Relaxed point defects in Mo5Ti25N29 (P4/m)

Each is one defect in a periodic cell, named by the atoms that it adds and removes. Nearby atoms may have rearranged, and its site needn't be the most stable one. Unless it was free, the lattice is the bulk crystal's, which may come from another functional.

One N vacancy (Mo10N57Ti50), relaxed in PBEsol:
117
Lattice="6.6554 6.6554 0 -6.6554 6.6554 0 0 0 12.614" pbc="T T T"
Mo 0.743 1.879 0
N -1.228 2.642 0
Mo -3.208 3.414 0
N 1.297 3.973 0
Mo -0.699 4.726 0
N 3.916 5.284 0
N -2.762 5.474 0
Mo 1.824 6.047 0
Mo -4.8 6.085 0
Mo 4.845 7.235 0
Mo -1.977 7.404 0
N 2.741 7.994 0
Mo 0.623 8.491 0
N -1.293 9.431 0
Mo -3.387 9.81 0
N 1.34 10.577 0
Mo -0.615 11.488 0
Ti -1.344 9.295 2.05
Ti 0.007 0.014 2.067
N 0.668 2 2.135
Ti -1.353 2.658 2.068
Ti 1.344 4.006 2.064
N -0.66 4.652 2.143
Ti -2.639 5.302 2.051
Ti 4.023 5.338 2.055
N -4.65 6 2.12
N 1.995 5.993 2.128
Ti -0.011 6.65 2.09
N -2.006 7.31 2.132
N 4.66 7.325 2.127
Ti -3.997 7.982 2.094
Ti 2.629 7.991 2.054
N 0.647 8.653 2.13
N -3.325 9.98 2.127
N 3.321 9.987 2.145
Ti 1.326 10.667 2.066
N -0.659 11.319 2.132
N 0 0.001 4.188
Ti 0.666 1.997 4.227
N -1.33 2.662 4.192
Ti -3.325 3.329 4.241
Ti 3.328 3.332 4.217
N 1.33 3.994 4.19
Ti -0.669 4.661 4.231
N -2.663 5.326 4.187
N 3.991 5.326 4.191
Ti -4.66 5.988 4.211
Ti 1.996 5.992 4.221
N 0 6.657 4.193
Ti -1.995 7.327 4.22
Ti 4.658 7.318 4.229
N -3.993 7.988 4.196
N 2.664 7.986 4.19
Ti 0.67 8.652 4.22
N -1.331 9.319 4.188
N 1.33 10.65 4.194
Ti -0.667 11.317 4.232
N 0.664 1.997 6.307
Ti -1.327 2.662 6.307
N -3.329 3.329 6.307
N 3.328 3.328 6.307
Ti 1.334 3.992 6.307
N -0.665 4.66 6.307
Ti -2.667 5.326 6.307
Ti 3.992 5.321 6.307
N -4.658 5.992 6.307
N 1.998 5.992 6.307
Ti -6.651 6.656 6.307
Ti 0 6.657 6.307
N -1.998 7.322 6.307
N 4.659 7.321 6.307
Ti -3.995 7.994 6.307
Ti 2.662 7.989 6.307
N 0.663 8.653 6.307
Ti -1.334 9.322 6.307
Ti 1.328 10.647 6.307
N -0.665 11.316 6.307
N 0 0.001 8.426
Ti 0.666 1.997 8.387
N -1.33 2.662 8.422
Ti -3.325 3.329 8.373
Ti 3.328 3.332 8.397
N 1.33 3.994 8.424
Ti -0.669 4.661 8.383
N -2.663 5.326 8.427
N 3.991 5.326 8.423
Ti -4.66 5.988 8.402
Ti 1.996 5.992 8.393
N 0 6.657 8.421
Ti -1.995 7.327 8.394
Ti 4.658 7.318 8.385
N -3.993 7.988 8.418
N 2.664 7.986 8.424
Ti 0.67 8.652 8.394
N -1.331 9.319 8.426
N 1.33 10.65 8.42
Ti -0.667 11.317 8.382
Ti 0.007 0.014 10.547
N 0.668 2 10.479
Ti -1.353 2.658 10.546
N -0.66 4.652 10.471
N -4.65 6 10.494
N 1.995 5.993 10.486
Ti -0.011 6.65 10.524
N -2.006 7.31 10.482
N 4.66 7.325 10.487
Ti -3.997 7.982 10.52
N 0.647 8.653 10.484
N -3.325 9.98 10.486
N 3.321 9.987 10.469
Ti 1.326 10.667 10.548
N -0.659 11.319 10.482
Ti 1.344 4.006 10.55
Ti -2.639 5.302 10.563
Ti 4.023 5.338 10.559
Ti 2.629 7.991 10.56
Ti -1.344 9.295 10.564
